Relaxed point defects in NaDySe2 (R-3m)

Each is one defect in a periodic cell, named by the atoms that it adds and removes. Nearby atoms may have rearranged, and its site needn't be the most stable one. Unless it was free, the lattice is the bulk crystal's, which may come from another functional.

Na in place of one Se atom (Dy12Na13Se23, charge +1), loosely relaxed in r2SCAN+rVV10:
48
Lattice="-8.2049 2.3685 -6.8642 -2.0512 -8.2899 -6.8642 -10.2561 1.1843 6.8642" pbc="T T T"
Dy -10.266 -3.561 -10.342
Se -6.161 -5.954 -8.701
Se -12.299 -2.373 -8.744
Se -8.238 -2.356 -8.702
Na -10.273 -5.93 -7.382
Na -16.449 -4.726 -6.9
Na -12.71 -4.515 -6.856
Na -10.259 -1.174 -6.905
Na -7.83 -4.519 -6.842
Se -8.24 -7.089 -5.149
Se -4.095 -7.101 -5.07
Se -10.263 -3.585 -5.146
Se -12.3 0.007 -5.072
Se -8.2 0.006 -5.071
Se -18.467 -3.555 -5.033
Se -14.431 -3.512 -5.013
Se -6.075 -3.503 -5.035
Dy -14.351 -5.917 -3.475
Dy -10.25 -5.915 -3.467
Dy -6.152 -5.913 -3.501
Dy -12.319 -2.37 -3.471
Dy -8.199 -2.367 -3.5
Dy -14.368 1.178 -3.472
Dy -10.245 1.193 -3.512
Dy -6.168 1.183 -3.478
Dy -16.442 -2.385 -3.387
Dy -4.068 -2.346 -3.428
Se -12.296 -4.733 -1.881
Se -8.197 -4.73 -1.886
Se -14.346 -1.175 -1.857
Se -10.25 -1.177 -1.901
Se -6.155 -1.17 -1.878
Se -2.016 -1.163 -1.865
Se -16.401 2.381 -1.881
Se -12.3 2.375 -1.903
Na -12.289 -7.095 -0.029
Na -10.269 -3.592 -0.037
Na -6.16 -3.554 -0.035
Na -14.306 -3.549 -0.038
Na -8.219 -0.456 0.008
Na -16.381 0.048 -0.04
Na -12.312 0.001 -0.048
Na -4.091 -0.006 -0.039
Se -10.224 1.204 1.72
Se -12.283 -2.376 1.807
Se -14.355 1.212 1.806
Se -8.209 -2.448 1.851
Dy -10.249 -1.176 3.393

Na in place of one Se atom (Dy12Na13Se23, charge +3), relaxed in r2SCAN+rVV10:
48
Lattice="-8.2049 2.3685 -6.8642 -2.0512 -8.2899 -6.8642 -10.2561 1.1843 6.8642" pbc="T T T"
Dy -10.252 -3.306 -10.554
Se -12.255 -2.412 -8.77
Se -6.224 -5.988 -8.722
Se -8.301 -2.398 -8.718
Na -16.429 -4.712 -6.911
Na -12.826 -4.437 -6.867
Na -10.253 -1.188 -6.924
Na -10.285 -5.92 -6.776
Na -7.745 -4.477 -6.813
Se -12.419 -0.064 -5.175
Se -8.252 -7.091 -5.138
Se -10.267 -3.592 -5.135
Se -4.052 -7.127 -5.039
Se -18.508 -3.58 -4.996
Se -14.463 -3.532 -4.973
Se -6.044 -3.487 -5.01
Se -8.2 0.055 -5.038
Dy -10.475 1.058 -3.718
Dy -5.946 1.067 -3.684
Dy -6.142 -5.915 -3.512
Dy -12.353 -2.401 -3.453
Dy -8.195 -2.357 -3.508
Dy -14.41 1.161 -3.456
Dy -14.301 -5.924 -3.435
Dy -10.232 -5.904 -3.367
Dy -16.455 -2.39 -3.364
Dy -4.045 -2.338 -3.395
Se -8.167 -4.715 -1.878
Se -10.242 -1.12 -1.938
Se -6.16 -1.12 -1.906
Se -12.247 2.351 -1.943
Se -12.295 -4.719 -1.837
Se -14.356 -1.181 -1.847
Se -2.009 -1.159 -1.835
Se -16.39 2.37 -1.843
Na -6.207 -3.581 -0.064
Na -14.342 -3.537 -0.058
Na -16.391 0.011 -0.057
Na -12.255 0.037 -0.125
Na -4.109 0.01 -0.06
Na -12.296 -7.099 -0.027
Na -10.239 -3.571 -0.047
Na -8.194 -0.573 0.007
Se -12.282 -2.243 1.725
Se -14.239 1.149 1.73
Se -10.202 1.213 1.747
Se -8.238 -2.464 1.887
Dy -10.235 -1.139 3.429

Na in place of one Se atom (Dy12Na13Se23, charge +2, atomic moments summing to 0.4 μB), loosely relaxed in r2SCAN+rVV10:
48
Lattice="-8.2049 2.3685 -6.8642 -2.0512 -8.2899 -6.8642 -10.2561 1.1843 6.8642" pbc="T T T"
Dy -10.262 -3.455 -10.422
Se -6.184 -5.967 -8.708
Se -12.286 -2.386 -8.75
Se -8.261 -2.371 -8.706
Na -10.264 -5.93 -7.085
Na -16.442 -4.715 -6.907
Na -12.761 -4.49 -6.853
Na -10.255 -1.179 -6.917
Na -7.779 -4.494 -6.825
Se -8.248 -7.088 -5.154
Se -10.264 -3.595 -5.156
Se -4.079 -7.111 -5.061
Se -12.34 -0.016 -5.117
Se -8.2 0.027 -5.061
Se -18.486 -3.564 -5.019
Se -14.446 -3.518 -5
Se -6.057 -3.493 -5.024
Dy -10.346 1.135 -3.597
Dy -6.074 1.134 -3.559
Dy -14.332 -5.913 -3.461
Dy -6.146 -5.912 -3.508
Dy -12.337 -2.382 -3.47
Dy -8.195 -2.363 -3.508
Dy -14.387 1.169 -3.47
Dy -10.239 -5.907 -3.436
Dy -16.445 -2.386 -3.377
Dy -4.064 -2.343 -3.409
Se -12.295 -4.727 -1.871
Se -8.186 -4.723 -1.888
Se -14.349 -1.177 -1.853
Se -10.25 -1.16 -1.92
Se -6.162 -1.152 -1.886
Se -2.009 -1.157 -1.859
Se -16.396 2.379 -1.872
Se -12.285 2.364 -1.918
Na -12.293 0.006 -0.073
Na -4.101 0.003 -0.051
Na -12.291 -7.096 -0.031
Na -10.257 -3.589 -0.043
Na -6.186 -3.568 -0.046
Na -14.314 -3.542 -0.044
Na -8.223 -0.517 0.011
Na -16.378 0.041 -0.048
Se -10.211 1.211 1.719
Se -12.284 -2.333 1.785
Se -14.316 1.191 1.784
Se -8.221 -2.458 1.866
Dy -10.239 -1.162 3.406

Dy in place of one Se atom (Dy13Na12Se23, charge +1, atomic moments summing to 1.2 μB), relaxed in r2SCAN+rVV10:
48
Lattice="-8.2049 2.3685 -6.8642 -2.0512 -8.2899 -6.8642 -10.2561 1.1843 6.8642" pbc="T T T"
Dy -10.315 -3.559 -10.207
Se -6.081 -5.962 -8.681
Se -12.363 -2.296 -8.721
Se -8.22 -2.327 -8.675
Dy -10.251 -5.887 -6.956
Na -12.962 -4.398 -7.018
Na -7.571 -4.41 -6.952
Na -20.496 -4.728 -6.861
Na -10.25 -1.146 -6.886
Na -16.527 -4.719 -6.849
Se -8.264 -7.045 -5.201
Se -10.229 -3.619 -5.19
Se -12.3 0.002 -5.057
Se -4.09 -7.114 -5.015
Se -14.445 -3.507 -4.994
Se -6.051 -3.488 -5.011
Se -8.202 0.027 -4.998
Se -18.526 -3.592 -4.924
Dy -14.343 -5.922 -3.481
Dy -6.159 -5.89 -3.49
Dy -12.33 -2.362 -3.473
Dy -8.18 -2.383 -3.479
Dy -14.37 1.156 -3.485
Dy -10.26 -5.924 -3.404
Dy -16.462 -2.403 -3.384
Dy -4.022 -2.327 -3.449
Dy -10.258 1.193 -3.415
Dy -6.177 1.148 -3.321
Se -12.307 -4.721 -1.877
Se -6.114 -1.267 -1.851
Se -14.355 -1.18 -1.852
Se -10.277 -1.236 -1.891
Se -1.99 -1.151 -1.854
Se -16.399 2.356 -1.878
Se -12.385 2.379 -1.905
Se -8.19 -4.733 -1.847
Na -8.209 -0.692 -0.131
Na -10.293 -3.657 0.009
Na -14.259 -3.561 0.008
Na -6.155 -3.553 -0.003
Na -12.355 -0.022 -0.024
Na -4.07 -0.01 -0.023
Na -16.38 0.092 0.008
Se -10.172 1.223 1.635
Se -12.269 -2.401 1.842
Se -14.367 1.233 1.847
Se -8.222 -2.474 1.863
Dy -10.251 -1.183 3.392

Dy in place of one Se atom (Dy13Na12Se23, charge +3), loosely relaxed in r2SCAN+rVV10:
48
Lattice="-8.2049 2.3685 -6.8642 -2.0512 -8.2899 -6.8642 -10.2561 1.1843 6.8642" pbc="T T T"
Dy -10.268 -3.561 -10.346
Se -12.285 -2.359 -8.755
Se -6.148 -5.979 -8.712
Se -8.256 -2.345 -8.707
Na -13.039 -4.389 -7.033
Na -7.541 -4.37 -6.967
Na -16.494 -4.74 -6.873
Na -10.248 -1.111 -6.935
Dy -10.264 -5.892 -6.807
Se -8.304 -7.04 -5.232
Se -10.245 -3.644 -5.209
Se -4.098 -7.11 -5.066
Se -12.307 -0.001 -5.095
Se -8.205 0.008 -5.062
Se -18.496 -3.574 -5.03
Se -14.461 -3.503 -4.998
Se -6.031 -3.474 -5.011
Dy -14.381 -5.893 -3.478
Dy -6.1 -5.877 -3.519
Dy -12.375 -2.356 -3.48
Dy -8.142 -2.338 -3.503
Dy -14.388 1.109 -3.489
Dy -10.267 1.179 -3.511
Dy -6.166 1.177 -3.477
Dy -16.475 -2.403 -3.404
Dy -4.012 -2.323 -3.442
Dy -10.234 -5.902 -3.243
Se -10.279 -1.216 -1.956
Se -12.36 2.367 -1.97
Se -12.322 -4.719 -1.887
Se -8.152 -4.712 -1.88
Se -14.373 -1.193 -1.87
Se -6.121 -1.175 -1.888
Se -1.963 -1.135 -1.904
Se -16.4 2.351 -1.893
Na -8.242 -0.757 -0.151
Na -12.354 -0.031 -0.093
Na -4.029 -0.028 -0.072
Na -10.299 -3.613 -0.02
Na -14.276 -3.548 -0.018
Na -6.127 -3.543 -0.033
Na -0.003 -0.001 -0.005
Na -16.368 0.069 -0.025
Se -10.158 1.241 1.625
Se -12.265 -2.374 1.794
Se -14.34 1.222 1.796
Se -8.225 -2.484 1.85
Dy -10.247 -1.228 3.391

Dy in place of one Se atom (Dy13Na12Se23, charge +5), relaxed in r2SCAN+rVV10:
48
Lattice="-8.2049 2.3685 -6.8642 -2.0512 -8.2899 -6.8642 -10.2561 1.1843 6.8642" pbc="T T T"
Dy -10.265 -3.32 -10.585
Se -6.274 -6.014 -8.698
Se -12.214 -2.434 -8.73
Se -8.345 -2.425 -8.702
Na -16.437 -4.735 -6.863
Na -13.054 -4.398 -6.943
Na -7.479 -4.314 -6.879
Na -10.257 -1.163 -6.923
Na -8.216 2.363 -6.858
Dy -10.213 -5.898 -6.574
Se -12.447 -0.08 -5.164
Se -4.085 -7.117 -5.052
Se -8.3 -7.039 -5.134
Se -10.245 -3.668 -5.135
Se -8.207 0.021 -5.052
Se -18.529 -3.592 -5.018
Se -14.484 -3.527 -4.93
Se -5.998 -3.461 -4.92
Dy -10.482 1.054 -3.746
Dy -5.956 1.061 -3.719
Dy -6.079 -5.88 -3.461
Dy -8.133 -2.324 -3.461
Dy -14.359 -5.886 -3.38
Dy -16.501 -2.421 -3.367
Dy -12.414 -2.385 -3.417
Dy -14.426 1.101 -3.417
Dy -4.012 -2.315 -3.343
Dy -10.227 -5.902 -3.113
Se -10.271 -1.136 -1.969
Se -12.273 2.332 -1.97
Se -6.164 -1.069 -1.863
Se -12.327 -4.7 -1.796
Se -8.133 -4.696 -1.819
Se -14.399 -1.206 -1.82
Se -1.969 -1.138 -1.823
Se -16.388 2.336 -1.797
Na -12.292 0.007 -0.155
Na -8.288 -0.815 -0.077
Na -4.077 -0.013 -0.053
Na -10.269 -3.576 0.001
Na -6.198 -3.578 -0.016
Na -14.315 -3.518 0.004
Na -16.362 0.025 0.003
Se -10.126 1.267 1.696
Se -12.265 -2.205 1.753
Se -14.197 1.14 1.753
Se -8.246 -2.489 1.936
Dy -10.224 -1.199 3.484

Dy in place of one Se atom (Dy13Na12Se23, charge -1), loosely relaxed in r2SCAN+rVV10:
48
Lattice="-8.2049 2.3685 -6.8642 -2.0512 -8.2899 -6.8642 -10.2561 1.1843 6.8642" pbc="T T T"
Dy -10.312 -3.643 -10.269
Se -6.171 -5.958 -8.686
Se -8.248 -2.377 -8.683
Se -12.292 -2.267 -8.746
Na -16.438 -4.693 -6.872
Na -8.186 -4.729 -6.865
Na -10.224 -1.116 -6.925
Na -12.453 -4.018 -6.654
Se -4.09 -7.008 -5.224
Se -12.381 -0.048 -5.175
Se -8.115 -0.033 -5.216
Se -8.143 -7.119 -5.063
Se -10.227 -3.485 -5.05
Se -6.15 -3.55 -5.081
Se -18.478 -3.563 -4.991
Se -14.428 -3.493 -4.962
Dy -10.224 1.207 -3.813
Dy -14.36 -5.893 -3.459
Dy -10.188 -5.882 -3.51
Dy -6.06 -5.932 -3.486
Dy -8.162 -2.282 -3.481
Dy -4.06 -2.344 -3.54
Dy -12.252 -2.284 -3.393
Dy -14.263 1.188 -3.405
Dy -6.258 1.183 -3.403
Dy -16.448 -2.392 -3.35
Se -12.256 -4.725 -1.89
Se -8.148 -4.705 -1.871
Se -6.062 -1.215 -1.873
Se -1.999 -1.154 -1.908
Se -16.374 2.408 -1.891
Se -14.331 -1.167 -1.799
Se -10.193 -0.998 -1.825
Se -12.131 2.329 -1.832
Dy -9.423 1.696 -1.104
Na -12.249 -7.067 -0.063
Na -14.326 -3.522 -0.06
Na -16.372 0.016 -0.06
Na -4.035 -0.01 -0.061
Na -10.242 -3.607 -0.001
Na -6.195 -3.574 -0.039
Na -12.434 -0.08 0.063
Na -7.727 -0.481 0.196
Se -10.213 1.194 1.679
Se -12.267 -2.423 1.802
Se -14.384 1.25 1.799
Se -8.187 -2.462 1.9
Dy -10.233 -1.209 3.414

Dy in place of one Se atom (Dy13Na12Se23, charge +2, atomic moments summing to 0.7 μB), loosely relaxed in r2SCAN+rVV10:
48
Lattice="-8.2049 2.3685 -6.8642 -2.0512 -8.2899 -6.8642 -10.2561 1.1843 6.8642" pbc="T T T"
Dy -10.269 -3.567 -10.317
Se -6.136 -5.981 -8.689
Se -12.288 -2.374 -8.725
Se -8.254 -2.346 -8.679
Na -13.029 -4.429 -7
Na -20.505 -4.737 -6.861
Na -16.51 -4.728 -6.87
Na -7.519 -4.378 -6.939
Na -10.248 -1.121 -6.895
Dy -10.235 -5.839 -6.777
Se -8.256 -7.056 -5.197
Se -10.246 -3.581 -5.159
Se -12.315 -0.005 -5.054
Se -4.097 -7.118 -5.031
Se -18.496 -3.583 -4.996
Se -14.461 -3.51 -4.982
Se -6.031 -3.479 -4.979
Se -8.205 0.009 -5.016
Dy -14.341 -5.906 -3.461
Dy -6.141 -5.893 -3.49
Dy -8.163 -2.366 -3.465
Dy -14.405 1.136 -3.462
Dy -10.266 1.174 -3.462
Dy -10.256 -5.93 -3.364
Dy -16.473 -2.404 -3.381
Dy -12.37 -2.375 -3.439
Dy -4.021 -2.328 -3.403
Dy -6.162 1.173 -3.437
Se -12.31 -4.725 -1.853
Se -10.283 -1.224 -1.913
Se -6.128 -1.183 -1.853
Se -1.98 -1.147 -1.866
Se -16.402 2.353 -1.855
Se -12.368 2.356 -1.94
Se -8.168 -4.724 -1.847
Se -14.383 -1.187 -1.842
Na -8.253 -0.703 -0.109
Na -12.352 -0.019 -0.056
Na -14.268 -3.564 -0.003
Na -10.282 -3.639 -0.01
Na -6.148 -3.553 -0.006
Na -4.046 -0.021 -0.034
Na -16.379 0.087 0.007
Se -10.193 1.228 1.659
Se -12.269 -2.381 1.828
Se -14.347 1.22 1.831
Se -8.229 -2.479 1.87
Dy -10.236 -1.19 3.411

Dy in place of one Se atom (Dy13Na12Se23, charge +4, atomic moments summing to 0.5 μB), relaxed in r2SCAN+rVV10:
48
Lattice="-8.2049 2.3685 -6.8642 -2.0512 -8.2899 -6.8642 -10.2561 1.1843 6.8642" pbc="T T T"
Dy -10.263 -3.428 -10.48
Se -12.256 -2.391 -8.755
Se -6.2 -5.994 -8.716
Se -8.293 -2.377 -8.715
Na -13.039 -4.394 -6.996
Na -16.467 -4.731 -6.884
Na -7.514 -4.346 -6.937
Na -10.252 -1.13 -6.943
Dy -10.242 -5.895 -6.703
Se -8.304 -7.036 -5.208
Se -10.245 -3.657 -5.196
Se -4.089 -7.118 -5.069
Se -12.369 -0.036 -5.138
Se -8.208 0.018 -5.066
Se -18.51 -3.582 -5.038
Se -14.472 -3.509 -4.979
Se -6.015 -3.47 -4.98
Dy -10.39 1.107 -3.633
Dy -6.047 1.115 -3.612
Dy -6.095 -5.882 -3.504
Dy -12.386 -2.37 -3.465
Dy -8.141 -2.334 -3.497
Dy -14.403 1.115 -3.471
Dy -14.369 -5.891 -3.449
Dy -16.485 -2.411 -3.399
Dy -4.011 -2.317 -3.41
Dy -10.228 -5.903 -3.201
Se -10.273 -1.184 -1.963
Se -12.324 2.354 -1.972
Se -12.322 -4.711 -1.859
Se -8.144 -4.703 -1.863
Se -14.383 -1.195 -1.861
Se -6.14 -1.132 -1.89
Se -1.966 -1.134 -1.879
Se -16.395 2.344 -1.862
Na -8.255 -0.777 -0.124
Na -12.328 -0.012 -0.129
Na -4.054 -0.023 -0.071
Na -10.278 -3.594 -0.024
Na -6.156 -3.554 -0.045
Na -14.298 -3.54 -0.024
Na -16.37 0.048 -0.023
Se -10.144 1.254 1.638
Se -12.267 -2.302 1.76
Se -14.28 1.187 1.76
Se -8.228 -2.487 1.879
Dy -10.236 -1.21 3.417
Na -10.259 1.182 6.854

Dy in place of one Na atom (Dy13Na11Se24, charge +2), loosely relaxed in r2SCAN+rVV10:
48
Lattice="-8.2049 2.3685 -6.8642 -2.0512 -8.2899 -6.8642 -10.2561 1.1843 6.8642" pbc="T T T"
Dy -10.254 -3.522 -10.263
Se -10.254 -5.923 -8.719
Se -6.16 -5.908 -8.708
Se -12.318 -2.377 -8.716
Se -8.197 -2.384 -8.708
Na -16.327 -4.73 -6.862
Na -12.306 -4.742 -6.867
Na -8.22 -4.746 -6.865
Na -4.136 -4.682 -6.864
Na -10.306 -1.238 -6.867
Na -6.121 -1.242 -6.864
Se -4.056 -7.138 -5.114
Se -18.508 -3.586 -5.113
Se -8.208 0.053 -5.113
Se -8.213 -7.122 -5.016
Se -10.274 -3.553 -5.02
Se -6.159 -3.557 -5.041
Se -14.345 -3.549 -5.015
Se -12.31 0 -5.032
Dy -14.388 -5.91 -3.469
Dy -10.243 -5.915 -3.466
Dy -6.18 -5.908 -3.433
Dy -16.381 -2.353 -3.419
Dy -8.205 -2.402 -3.433
Dy -4.133 -2.387 -3.448
Dy -12.306 -2.335 -3.435
Dy -14.33 1.166 -3.434
Dy -10.273 1.172 -3.4
Dy -6.123 1.167 -3.398
Se -12.3 2.382 -1.851
Se -12.307 -4.791 -1.756
Se -8.203 -4.739 -1.839
Se -14.354 -1.184 -1.824
Se -10.238 -1.189 -1.846
Se -6.167 -1.191 -1.85
Se -2.008 -1.157 -1.756
Se -16.452 2.393 -1.754
Na -6.155 -3.555 -0.001
Na -10.228 -3.502 0.001
Na -12.294 0.007 -0.002
Na -8.208 0.001 0.001
Na -4.184 0.007 -0.007
Se -12.315 -2.356 1.84
Se -8.196 -2.363 1.848
Se -14.352 1.168 1.839
Se -10.259 1.184 1.85
Dy -10.259 -1.215 3.397
Dy -10.256 1.181 6.859
